Relaxed structures from a DFT study of these cases:
- MoO2Cl2 adsorbed on a full inhibitor layer of trimethoxy(phenyl)silane (bound by SiPh(OMe)3 + H* → SiC8H11O2* + CH4O; 2.1 per nm²) on amorphous SiO2 with 4.1 OH per nm²
- the reaction O-H* + MoO2Cl2 → O-MoO2Cl* + HCl at a full inhibitor layer of trimethoxy(phenyl)silane (bound by SiPh(OMe)3 + H* → SiC8H11O2* + CH4O; 2.1 per nm²) on amorphous SiO2 with 4.1 OH per nm²
- the reaction O-[C8H11O2Si]* + MoO2Cl2 → O-MoOCl2(O[C8H11O2Si])* at a full inhibitor layer of trimethoxy(phenyl)silane (bound by SiPh(OMe)3 + H* → SiC8H11O2* + CH4O; 2.1 per nm²) on amorphous SiO2 with 4.1 OH per nm²
- MoO2Cl2 adsorbed on a full inhibitor layer of trimethoxy(phenyl)silane (bound by SiPh(OMe)3 + H* → SiC8H11O2* + CH4O; 2.1 per nm²), less one molecule per cell, on amorphous SiO2 with 4.1 OH per nm²
- the reaction O-H* + MoO2Cl2 → O-MoO2Cl* + HCl at a full inhibitor layer of trimethoxy(phenyl)silane (bound by SiPh(OMe)3 + H* → SiC8H11O2* + CH4O; 2.1 per nm²), less one molecule per cell, on amorphous SiO2 with 4.1 OH per nm²
- the reaction O-[C8H11O2Si]* + MoO2Cl2 → O-MoOCl2(O[C8H11O2Si])* at a full inhibitor layer of trimethoxy(phenyl)silane (bound by SiPh(OMe)3 + H* → SiC8H11O2* + CH4O; 2.1 per nm²), less one molecule per cell, on amorphous SiO2 with 4.1 OH per nm²

They can include metastable forms and reference structures, such as a clean host or a free molecule. Learned potentials proposed many of the starting structures, and made any amorphous part.

A slab (C24Cl2H42MoO68Si32), relaxed in r2SCAN+rVV10 with the first 34 atoms held:
169
Lattice="12.0481 0 0 -0.1842 12.0409 0 0 0 30" pbc="T T F"
H 6.495 8.504 6
H 1.397 2.37 6.221
H 5.891 4.253 6.189
H 11.44 11.547 6.236
O 0.269 11.591 6.618
O 0.771 2.226 6.933
O 8.161 3.645 7.092
H 10.633 4.226 7.212
Si 6.606 3.958 7.436
Si 6.571 8.685 7.449
Si 0.771 0.764 7.654
O 7.192 10.182 7.744
H 2.94 4.14 7.884
Si 9.444 3.98 8.027
O 5.941 2.668 8.148
O 7.549 7.546 8.092
O 5.076 8.57 8.086
O 2.237 0.405 8.21
O 6.488 5.182 8.481
O 9.145 0.083 8.704
O 11.695 0.874 8.784
O 9.067 5.368 8.81
O 3.884 10.753 8.875
O 9.703 2.679 8.951
Si 7.654 6.183 8.968
Si 7.948 10.878 9.001
Si 3.326 0.06 9.346
Si 10.2 1.178 9.301
Si 4.285 9.267 9.312
O 8.806 9.659 9.647
O 2.968 8.441 9.835
O 6.863 11.426 10.101
O 5.329 9.28 10.562
O 2.308 11.819 10.685
Si 3.02 4.296 9.327
O 3.034 5.891 9.459
O 4.472 1.161 9.658
Si 5.359 2.511 9.657
O 4.384 3.741 9.995
O 1.806 3.591 10.136
O 7.323 6.441 10.529
Si 2.849 7.021 10.567
O 6.551 2.612 10.757
O 10.361 1.113 10.904
O 1.393 6.781 11.244
Si 9.178 9.472 11.222
O 11.74 3.303 11.55
O 10.654 10.019 11.499
O 4.121 7.039 11.588
Si 1.309 3.323 11.658
Si 7.092 11.505 11.705
O 9.047 3.19 11.759
O 9.001 7.962 11.753
Si 10.466 2.385 11.916
Si 4.972 8.398 11.922
O 7.982 0.867 12.034
Si 7.619 2.439 11.956
Si 7.668 7.059 11.975
Si 2 0.289 12.137
O 8.127 10.338 12.107
O 1.956 1.926 12.209
O 0.317 11.811 12.365
O 6.405 7.94 12.52
O 1.739 4.591 12.611
Si 1.18 6.13 12.72
O 5.841 11.394 12.725
Si 11.387 10.621 12.81
O 4.015 9.273 12.877
O 7.974 5.925 13.076
O 11.725 6.075 13.335
O 2.751 11.621 13.255
O 10.744 1.863 13.409
O 7.042 2.791 13.431
O 0.175 9.367 13.391
O 1.92 7.235 13.667
H 5.309 5.799 13.836
O 10.282 11.29 13.811
Si 3.368 10.291 13.962
H 7.87 10.252 14.209
H 3.622 5.728 14.403
Si 1.127 8.497 14.373
Si 5.935 11.347 14.381
Si 10.268 0.741 14.467
H 2.803 3.361 14.505
Si 8.563 5.72 14.569
O 9.198 4.215 14.683
C 4.659 5.626 14.696
O 8.727 1.099 14.806
Si 7.335 1.909 14.773
O 7.173 10.43 14.85
Si 11.316 6.452 14.882
O 9.739 6.796 14.87
O 2.284 9.5 14.877
O 4.549 10.755 14.948
O 6.175 0.817 14.959
H 4.826 4.61 15.068
H 9.993 4.149 15.238
O 0.13 7.728 15.397
C 2.467 3.265 15.536
H 1.617 2.581 15.577
H 9.989 9.27 15.637
O 7.421 5.837 15.677
O 4.921 6.6 15.719
O 11.137 0.853 15.806
O 11.578 5.183 15.859
O 7.212 2.961 16.035
H 7.902 3.652 15.954
O 2.125 4.571 16.027
H 3.278 2.856 16.142
O 11.6 10.345 16.357
O 1.467 0.273 16.621
C 10.351 9.677 16.58
Si 6.225 6.336 16.653
H 5.099 9.069 16.717
Si 11.772 11.903 16.822
Si 0.781 4.865 16.897
H 2.787 7.11 16.957
H 9.59 10.35 16.988
H 2.591 10.799 17.172
H 3.405 0.421 17.256
H 10.504 8.858 17.285
C 5.919 9.038 17.426
C 2.349 11.832 17.435
C 6.629 7.846 17.611
O 0.328 3.555 17.747
H 3.838 4.919 17.73
O 5.921 5.05 17.681
O 5.216 2.433 17.755
C 2.135 7.212 17.82
H 5.738 11.118 17.944
C 1.09 6.301 18.016
Cl 8.819 4.172 18.109
C 6.276 10.191 18.115
O 7.55 1.263 18.21
H 2.14 2.631 18.231
Mo 6.815 2.769 18.208
H 10.371 1.96 18.26
C 4.657 5.221 18.38
C 11.302 0.038 18.538
C 7.696 7.832 18.521
H 2.087 11.88 18.497
H 3.208 8.905 18.587
C 1.257 3.055 18.718
H 4.534 6.266 18.669
H 8.254 6.914 18.686
C 2.376 8.226 18.738
C 10.561 1.149 18.952
C 7.348 10.167 19.001
C 0.274 6.455 19.146
C 8.049 8.984 19.211
H -0.155 10.163 19.154
H 0.756 2.276 19.287
H 4.677 4.61 19.278
H 11.506 5.759 19.319
H 1.571 3.849 19.403
C 11.345 11.048 19.46
H 7.647 11.073 19.515
C 1.57 8.351 19.865
H 8.886 8.969 19.9
C 0.51 7.473 20.062
C 10.073 1.236 20.25
Cl 6.593 3.192 20.445
H 9.495 2.103 20.549
H 1.769 9.134 20.588
C 10.864 11.134 20.76
H 11.925 7.571 20.937
C 10.318 0.21 21.156
H 11.051 10.329 21.462
H 9.935 0.277 22.168

A slab (C24H42O66Si32), relaxed in r2SCAN+rVV10 with the first 34 atoms held:
164
Lattice="12.0481 0 0 -0.1842 12.0409 0 0 0 30" pbc="T T F"
H 6.495 8.504 6
H 1.397 2.37 6.221
H 5.891 4.253 6.189
H 11.44 11.547 6.236
O 0.269 11.591 6.618
O 0.771 2.226 6.933
O 8.161 3.645 7.092
H 10.633 4.226 7.212
Si 6.606 3.958 7.436
Si 6.571 8.685 7.449
Si 0.771 0.764 7.654
O 7.192 10.182 7.744
H 2.94 4.14 7.884
Si 9.444 3.98 8.027
O 5.941 2.668 8.148
O 7.549 7.546 8.092
O 5.076 8.57 8.086
O 2.237 0.405 8.21
O 6.488 5.182 8.481
O 9.145 0.083 8.704
O 11.695 0.874 8.784
O 9.067 5.368 8.81
O 3.884 10.753 8.875
O 9.703 2.679 8.951
Si 7.654 6.183 8.968
Si 7.948 10.878 9.001
Si 3.326 0.06 9.346
Si 10.2 1.178 9.301
Si 4.285 9.267 9.312
O 8.806 9.659 9.647
O 2.968 8.441 9.835
O 6.863 11.426 10.101
O 5.329 9.28 10.562
O 2.308 11.819 10.685
Si 3.016 4.293 9.328
O 3.025 5.889 9.46
O 4.471 1.162 9.659
Si 5.365 2.512 9.666
O 4.38 3.741 9.994
O 1.799 3.594 10.144
O 7.302 6.462 10.514
Si 2.852 7.021 10.566
O 6.531 2.615 10.798
O 10.343 1.1 10.904
Si 9.173 9.471 11.221
O 1.399 6.79 11.253
O 10.655 10.008 11.49
O 11.724 3.279 11.551
O 4.125 7.035 11.584
Si 1.29 3.315 11.658
Si 7.085 11.503 11.706
O 9.032 3.168 11.777
O 8.995 7.962 11.751
Si 10.447 2.363 11.929
Si 4.976 8.395 11.92
Si 7.595 2.439 12.013
Si 7.664 7.055 11.964
Si 1.99 0.291 12.128
O 7.954 0.864 12.06
O 8.132 10.344 12.108
O 1.956 1.928 12.217
O 0.299 11.829 12.33
O 6.403 7.933 12.528
O 1.7 4.583 12.624
Si 1.157 6.127 12.715
O 5.824 11.361 12.709
Si 11.405 10.614 12.784
O 4.003 9.263 12.869
O 7.981 5.884 13.011
O 11.692 6.122 13.3
O 0.251 9.383 13.325
O 2.714 11.609 13.264
O 10.757 1.817 13.41
O 7.056 2.792 13.501
H 4.819 5.593 13.678
O 1.916 7.188 13.7
O 10.329 11.244 13.84
Si 3.36 10.28 13.952
H 7.846 10.224 14.22
Si 1.133 8.483 14.345
Si 5.926 11.348 14.366
Si 10.276 0.704 14.473
O 9.302 4.203 14.513
Si 8.567 5.649 14.499
H 3.333 5.313 14.619
C 4.417 5.347 14.663
O 8.736 1.034 14.808
H 1.991 3.306 14.816
Si 11.272 6.495 14.848
O 7.133 10.391 14.847
O 6.184 0.808 14.932
Si 7.369 1.918 14.868
O 9.687 6.786 14.858
O 2.289 9.476 14.877
O 4.531 10.765 14.939
H 4.787 4.359 14.959
H 9.9 4.043 15.253
O 0.054 7.808 15.349
O 7.39 5.77 15.569
O 4.787 6.356 15.61
H 9.917 9.414 15.671
O 11.163 0.825 15.811
O 11.619 5.254 15.824
H 2.224 0.143 15.94
C 2.044 3.1 15.886
H 3.01 2.643 16.109
H 1.249 2.405 16.164
O 7.406 2.766 16.216
H 6.799 3.457 16.542
Si 6.123 6.129 16.504
H 4.98 8.842 16.489
O 1.95 4.319 16.628
C 10.092 9.678 16.713
O 11.313 10.413 16.826
C 2.007 11.884 16.993
Si 0.53 4.94 17.123
H 9.235 10.248 17.085
H 2.065 10.797 17.053
Si 11.361 12.005 17.157
H 2.886 6.787 17.262
C 5.725 8.813 17.275
H 10.185 8.762 17.298
H 9.236 1.839 17.371
O 5.999 4.738 17.386
H 3.051 0.285 17.501
C 6.403 7.619 17.542
O 1.01 0.323 17.626
H 5.497 10.894 17.747
H 3.964 4.506 17.792
C 2.109 7.179 17.913
O 11.679 3.884 17.974
C 6.016 9.971 17.986
C 0.907 6.476 18.069
C 9.38 1.375 18.337
C 4.926 4.525 18.31
H 3.247 8.92 18.434
C 10.404 0.444 18.528
C 7.373 7.613 18.554
C 2.31 8.39 18.562
H 5.096 3.567 18.8
H 7.916 6.698 18.778
C -0.082 7.022 18.898
H 0.78 2.49 19.002
H 11.027 6.492 19.035
C 6.986 9.952 18.981
H 4.913 5.316 19.065
H 7.755 2.465 19.207
C 0.12 3.338 19.202
C 7.659 8.768 19.27
C 8.538 1.736 19.383
C 1.31 8.925 19.368
C 0.114 8.238 19.539
H 7.231 10.859 19.521
H 11.312 2.988 19.778
H 0.659 4.094 19.783
C 10.375 11.918 19.8
H 1.464 9.881 19.857
H 8.417 8.755 20.045
H 11.166 11.194 19.971
H 11.38 8.651 20.166
C 8.713 1.172 20.641
C 9.725 0.238 20.849
H 8.062 1.456 21.461
H 9.679 11.839 21.83

A slab (C24Cl2H42MoO68Si32), relaxed in r2SCAN+rVV10 with the first 34 atoms held:
169
Lattice="12.0481 0 0 -0.1842 12.0409 0 0 0 30" pbc="T T F"
H 6.495 8.504 6
H 1.397 2.37 6.221
H 5.891 4.253 6.189
H 11.44 11.547 6.236
O 0.269 11.591 6.618
O 0.771 2.226 6.933
O 8.161 3.645 7.092
H 10.633 4.226 7.212
Si 6.606 3.958 7.436
Si 6.571 8.685 7.449
Si 0.771 0.764 7.654
O 7.192 10.182 7.744
H 2.94 4.14 7.884
Si 9.444 3.98 8.027
O 5.941 2.668 8.148
O 7.549 7.546 8.092
O 5.076 8.57 8.086
O 2.237 0.405 8.21
O 6.488 5.182 8.481
O 9.145 0.083 8.704
O 11.695 0.874 8.784
O 9.067 5.368 8.81
O 3.884 10.753 8.875
O 9.703 2.679 8.951
Si 7.654 6.183 8.968
Si 7.948 10.878 9.001
Si 3.326 0.06 9.346
Si 10.2 1.178 9.301
Si 4.285 9.267 9.312
O 8.806 9.659 9.647
O 2.968 8.441 9.835
O 6.863 11.426 10.101
O 5.329 9.28 10.562
O 2.308 11.819 10.685
Si 3.022 4.298 9.326
O 3.041 5.893 9.453
O 4.471 1.161 9.657
Si 5.36 2.51 9.658
O 4.382 3.74 9.996
O 1.802 3.6 10.135
O 7.334 6.445 10.529
Si 2.852 7.019 10.564
O 6.552 2.611 10.757
O 10.354 1.103 10.907
O 1.393 6.772 11.236
Si 9.18 9.486 11.224
O 10.646 10.056 11.506
O 11.741 3.289 11.552
O 4.125 7.035 11.583
Si 1.315 3.324 11.657
Si 7.085 11.511 11.704
O 9.042 3.191 11.766
O 9.013 7.974 11.754
Si 10.458 2.378 11.906
Si 4.977 8.395 11.922
Si 7.601 2.447 11.978
Si 7.685 7.064 11.974
Si 2.004 0.293 12.137
O 7.966 0.874 12.056
O 8.121 10.343 12.105
O 1.971 1.932 12.205
O 0.31 11.846 12.378
O 6.412 7.933 12.519
O 1.737 4.593 12.613
Si 1.174 6.133 12.717
O 5.82 11.376 12.697
Si 11.364 10.666 12.823
O 4.013 9.26 12.877
O 8.017 5.927 13.064
O 2.752 11.616 13.249
O 11.723 6.052 13.34
O 10.698 1.934 13.439
O 7.021 2.836 13.434
O 0.142 9.407 13.411
H 5.342 5.798 13.739
O 1.894 7.257 13.654
O 10.245 11.361 13.794
Si 3.37 10.286 13.958
H 9.962 3.856 14.223
H 7.852 10.256 14.166
H 3.657 5.671 14.3
Si 1.102 8.519 14.371
Si 5.929 11.368 14.355
Si 10.21 0.791 14.494
H 2.872 3.307 14.488
C 4.696 5.579 14.591
Si 8.58 5.663 14.559
O 9.198 4.154 14.728
Si 7.277 1.996 14.825
O 7.188 10.479 14.828
O 6.145 0.84 14.891
O 8.689 1.188 14.853
H 4.887 4.555 14.923
Si 11.351 6.421 14.907
O 9.766 6.717 14.905
O 2.277 9.506 14.87
O 4.557 10.749 14.937
O 0.119 7.738 15.396
C 2.582 3.212 15.533
H 9.974 9.241 15.534
H 1.738 2.524 15.615
O 4.938 6.52 15.648
O 7.452 5.771 15.666
O 11.098 0.87 15.825
O 11.72 5.172 15.859
O 2.263 4.514 16.043
H 3.422 2.803 16.103
O 7.036 2.98 16.069
O 11.558 10.344 16.266
H 9.456 4.024 16.536
C 10.293 9.699 16.469
O 1.447 0.249 16.57
Si 6.224 6.247 16.601
H 5.172 9.012 16.601
H 9.519 10.4 16.799
Si 11.755 11.882 16.786
Si 0.912 4.836 16.892
H 2.874 7.118 16.88
H 2.549 10.761 17.134
H 3.4 0.37 17.166
H 10.4 8.92 17.226
C 5.96 8.963 17.343
C 2.335 11.804 17.375
O 5.918 4.952 17.622
C 6.613 7.748 17.58
O 0.432 3.531 17.739
Cl 9.248 4.144 17.826
C 2.255 7.207 17.768
H 5.839 11.058 17.816
Mo 6.708 2.684 17.936
H 3.853 4.891 17.858
O 5.083 2.236 18.008
C 1.244 6.269 18.011
C 6.334 10.115 18.025
O 7.541 1.231 18.111
H 2.254 2.622 18.229
H 10.354 1.838 18.348
C 4.729 5.181 18.435
H 2.095 11.887 18.44
C 7.641 7.713 18.534
H 3.315 8.93 18.485
C 11.143 11.974 18.524
C 1.34 2.988 18.705
H 4.664 6.236 18.708
H 8.156 6.78 18.742
C 2.509 8.23 18.674
C 10.569 1.004 19.003
H -0.08 10.046 19.035
C 7.37 10.071 18.951
H 0.84 2.158 19.2
C 0.48 6.403 19.178
C 8.014 8.865 19.213
H 4.814 4.587 19.339
H 11.74 5.685 19.389
C 11.404 10.903 19.39
H 1.606 3.741 19.455
H 7.684 10.978 19.455
C 1.751 8.337 19.836
H 8.822 8.832 19.936
Cl 7.073 3.528 20.086
C 0.728 7.428 20.083
C 10.087 1.013 20.306
H 1.958 9.129 20.546
H 9.484 1.845 20.651
C 10.937 10.914 20.697
H 0.135 7.508 20.986
C 10.182 11.989 21.156
H 11.152 10.08 21.356
H 9.806 11.994 22.172

A slab (C24ClH41MoO68Si32), relaxed in r2SCAN+rVV10 with the first 34 atoms held:
167
Lattice="12.0481 0 0 -0.1842 12.0409 0 0 0 30" pbc="T T F"
H 6.495 8.504 6
H 1.397 2.37 6.221
H 5.891 4.253 6.189
H 11.44 11.547 6.236
O 0.269 11.591 6.618
O 0.771 2.226 6.933
O 8.161 3.645 7.092
H 10.633 4.226 7.212
Si 6.606 3.958 7.436
Si 6.571 8.685 7.449
Si 0.771 0.764 7.654
O 7.192 10.182 7.744
H 2.94 4.14 7.884
Si 9.444 3.98 8.027
O 5.941 2.668 8.148
O 7.549 7.546 8.092
O 5.076 8.57 8.086
O 2.237 0.405 8.21
O 6.488 5.182 8.481
O 9.145 0.083 8.704
O 11.695 0.874 8.784
O 9.067 5.368 8.81
O 3.884 10.753 8.875
O 9.703 2.679 8.951
Si 7.654 6.183 8.968
Si 7.948 10.878 9.001
Si 3.326 0.06 9.346
Si 10.2 1.178 9.301
Si 4.285 9.267 9.312
O 8.806 9.659 9.647
O 2.968 8.441 9.835
O 6.863 11.426 10.101
O 5.329 9.28 10.562
O 2.308 11.819 10.685
Si 3.019 4.296 9.326
O 3.037 5.892 9.453
O 4.47 1.161 9.656
Si 5.359 2.511 9.656
O 4.382 3.741 9.995
O 1.804 3.594 10.137
O 7.327 6.443 10.529
Si 2.853 7.019 10.562
O 6.549 2.61 10.756
O 10.355 1.11 10.904
O 1.397 6.776 11.239
Si 9.176 9.474 11.224
O 11.738 3.3 11.549
O 10.65 10.026 11.508
O 4.126 7.036 11.582
O 9.041 3.184 11.744
Si 1.306 3.32 11.657
Si 7.087 11.507 11.704
O 9.002 7.964 11.757
Si 10.459 2.385 11.915
Si 4.976 8.395 11.921
Si 7.609 2.447 11.963
Si 7.675 7.053 11.98
Si 1.997 0.286 12.137
O 7.961 0.871 12.058
O 8.126 10.342 12.105
O 1.954 1.924 12.208
O 0.313 11.812 12.372
O 6.408 7.934 12.521
O 1.74 4.587 12.614
Si 1.182 6.128 12.715
O 5.826 11.368 12.703
Si 11.373 10.631 12.823
O 4.011 9.263 12.876
O 7.986 5.917 13.073
O 11.729 6.07 13.329
O 2.747 11.615 13.254
O 10.742 1.861 13.408
O 7.03 2.832 13.426
O 0.155 9.376 13.412
H 5.287 5.701 13.645
O 1.917 7.237 13.662
O 10.265 11.308 13.819
Si 3.368 10.286 13.958
H 7.858 10.247 14.187
H 3.626 5.594 14.275
Si 1.119 8.495 14.373
Si 5.932 11.357 14.359
Si 10.239 0.761 14.473
H 2.775 3.308 14.538
O 9.27 4.15 14.542
C 4.676 5.53 14.532
Si 8.595 5.63 14.548
O 8.712 1.154 14.831
Si 7.315 1.969 14.787
O 7.178 10.454 14.839
O 6.168 0.834 14.898
H 4.888 4.529 14.919
Si 11.336 6.42 14.887
O 9.754 6.72 14.906
O 2.282 9.496 14.876
O 4.551 10.758 14.939
H 10.004 4.017 15.155
O 0.13 7.716 15.399
O 4.948 6.538 15.518
C 2.543 3.213 15.597
H 10.01 9.253 15.569
H 1.723 2.505 15.727
O 7.473 5.742 15.677
O 11.107 0.865 15.82
O 11.667 5.156 15.852
H 3.422 2.832 16.125
O 7.091 2.956 16.054
O 2.221 4.51 16.121
O 11.579 10.351 16.34
Si 6.2 6.271 16.514
C 10.324 9.681 16.519
O 1.43 0.283 16.654
H 4.984 8.985 16.656
Si 11.735 11.904 16.824
Si 0.843 4.843 16.914
H 2.845 7.088 16.947
H 9.541 10.358 16.876
H 10.447 8.877 17.246
H 2.524 10.768 17.154
H 3.382 0.371 17.253
C 5.823 8.961 17.343
C 2.313 11.801 17.439
O 5.861 4.992 17.538
C 6.571 7.787 17.479
O 0.326 3.558 17.776
C 2.199 7.197 17.815
Mo 6.781 2.716 17.889
H 5.6 11.023 17.909
C 1.158 6.286 18.026
C 6.169 10.109 18.045
O 7.526 1.227 18.14
H 3.899 4.78 18.178
O 5.166 2.417 18.28
H 2.121 2.607 18.274
H 10.309 1.916 18.369
C 7.667 7.789 18.353
C 4.822 5.251 18.511
H 8.264 6.889 18.476
H 2.074 11.84 18.507
C 11.077 12.034 18.547
H 4.666 6.325 18.625
H 3.265 8.907 18.556
C 2.439 8.224 18.72
C 1.231 3.026 18.752
C 7.265 10.099 18.901
C 10.513 1.075 19.022
C 8.009 8.934 19.06
H 11.884 10.103 19.066
C 0.352 6.447 19.161
H 0.714 2.235 19.291
H 11.591 5.747 19.349
Cl 7.931 3.963 19.444
H 7.552 11.003 19.425
C 11.327 10.965 19.419
H 1.538 3.8 19.463
H 5.134 4.839 19.469
H 8.869 8.93 19.721
C 1.639 8.359 19.85
C 0.588 7.475 20.066
C 10.036 1.09 20.328
H 1.836 9.154 20.56
H 9.451 1.933 20.675
C 10.86 10.982 20.727
H -0.038 7.576 20.945
C 10.302 0.025 21.181
H 11.067 10.147 21.388
H 9.928 0.04 22.198

A slab (C24H42O66Si32), relaxed in r2SCAN+rVV10 with the first 34 atoms held:
164
Lattice="12.0481 0 0 -0.1842 12.0409 0 0 0 30" pbc="T T F"
H 6.495 8.504 6
H 1.397 2.37 6.221
H 5.891 4.253 6.189
H 11.44 11.547 6.236
O 0.269 11.591 6.618
O 0.771 2.226 6.933
O 8.161 3.645 7.092
H 10.633 4.226 7.212
Si 6.606 3.958 7.436
Si 6.571 8.685 7.449
Si 0.771 0.764 7.654
O 7.192 10.182 7.744
H 2.94 4.14 7.884
Si 9.444 3.98 8.027
O 5.941 2.668 8.148
O 7.549 7.546 8.092
O 5.076 8.57 8.086
O 2.237 0.405 8.21
O 6.488 5.182 8.481
O 9.145 0.083 8.704
O 11.695 0.874 8.784
O 9.067 5.368 8.81
O 3.884 10.753 8.875
O 9.703 2.679 8.951
Si 7.654 6.183 8.968
Si 7.948 10.878 9.001
Si 3.326 0.06 9.346
Si 10.2 1.178 9.301
Si 4.285 9.267 9.312
O 8.806 9.659 9.647
O 2.968 8.441 9.835
O 6.863 11.426 10.101
O 5.329 9.28 10.562
O 2.308 11.819 10.685
Si 3.013 4.299 9.328
O 3.034 5.894 9.459
O 4.471 1.161 9.658
Si 5.361 2.512 9.665
O 4.372 3.737 9.996
O 1.787 3.618 10.144
O 7.336 6.444 10.531
Si 2.86 7.024 10.568
O 6.526 2.619 10.797
O 10.342 1.097 10.903
O 1.403 6.805 11.247
Si 9.194 9.477 11.212
O 10.675 10.037 11.433
O 11.712 3.272 11.55
O 4.135 7.036 11.581
Si 1.276 3.329 11.655
O 9.028 7.968 11.746
Si 7.096 11.487 11.707
O 9.027 3.167 11.778
Si 10.439 2.357 11.93
Si 4.985 8.393 11.926
O 7.959 0.855 12.042
Si 7.596 2.426 12.003
Si 7.698 7.064 11.976
Si 2.007 0.311 12.128
O 8.154 10.34 12.105
O 1.969 1.95 12.203
O 0.315 11.857 12.343
O 6.425 7.94 12.513
O 1.642 4.605 12.626
Si 1.133 6.159 12.71
Si 11.41 10.63 12.741
O 5.854 11.33 12.729
O 3.998 9.263 12.865
H 5.517 4.949 13.003
O 8.044 5.932 13.065
H 3.772 4.948 13.316
O 11.66 6.213 13.277
O 0.255 9.386 13.254
O 2.753 11.64 13.252
O 10.738 1.813 13.415
O 7.055 2.763 13.491
O 1.905 7.205 13.704
C 4.751 4.913 13.78
O 10.308 11.236 13.779
Si 3.37 10.298 13.943
H 4.853 3.971 14.327
Si 1.125 8.523 14.306
H 7.91 10.265 14.328
Si 5.939 11.319 14.387
Si 10.257 0.673 14.45
H 0.654 2.713 14.616
O 9.288 4.203 14.597
Si 8.588 5.66 14.568
O 4.874 6.039 14.651
O 8.719 1.002 14.795
O 6.176 0.787 14.936
Si 7.36 1.892 14.859
Si 11.324 6.532 14.858
O 2.254 9.535 14.853
O 7.146 10.377 14.905
O 4.544 10.735 14.941
H 2.334 3.146 15.01
O 9.734 6.752 14.992
O 0.049 7.895 15.346
C 1.446 2.612 15.359
H 1.683 1.554 15.48
H 9.608 3.889 15.463
O 7.396 5.839 15.633
O 11.926 5.339 15.744
O 11.132 0.746 15.8
Si 5.817 5.983 15.97
O 7.38 2.776 16.188
H 3.446 7.645 16.286
H 6.646 3.381 16.429
H 3.424 4.616 16.543
O 1.043 3.121 16.623
H 8.999 9.053 16.734
O 10.553 10.388 16.692
O 5.501 4.585 16.797
C 4.206 8.062 16.939
Si -0.015 4.283 16.977
C 5.475 7.477 16.976
O 10.532 3.647 17.174
Si 10.898 11.904 17.17
C 4.177 4.316 17.278
H 7.93 11.813 17.255
C 9.842 9.357 17.356
H 4.086 3.245 17.451
H 10.505 8.501 17.501
H 0.765 7.091 17.631
H 2.944 9.652 17.617
H 9.148 5.117 17.713
C 3.919 9.189 17.696
H 7.442 7.609 17.845
C 6.448 8.044 17.808
O 0.347 12.006 17.812
C 9.56 4.173 18.087
C 8.452 0.281 18.154
H 8.758 3.443 18.164
H 3.996 4.856 18.211
H 9.464 9.688 18.328
H 0.718 10.031 18.349
C 9.821 0.464 18.386
C 0.622 5.12 18.497
C 0.945 6.482 18.512
C 4.896 9.74 18.515
C 6.163 9.167 18.573
H 6.451 0.621 18.845
C 0.774 11.044 18.763
H 1.811 11.261 19.023
C 7.507 0.75 19.058
H 10.005 4.341 19.07
H 4.676 10.624 19.104
H 6.927 9.607 19.204
C 10.211 1.113 19.564
H 0.671 3.298 19.649
C 0.891 4.362 19.645
C 1.519 7.066 19.637
H 1.786 8.116 19.624
H 0.169 11.081 19.676
H 11.267 1.268 19.759
C 7.914 1.393 20.221
C 9.27 1.57 20.477
C 1.457 4.944 20.771
C 1.774 6.299 20.766
H 7.177 1.76 20.926
H 9.592 2.075 21.381
H 1.661 4.342 21.649
H 2.227 6.754 21.64
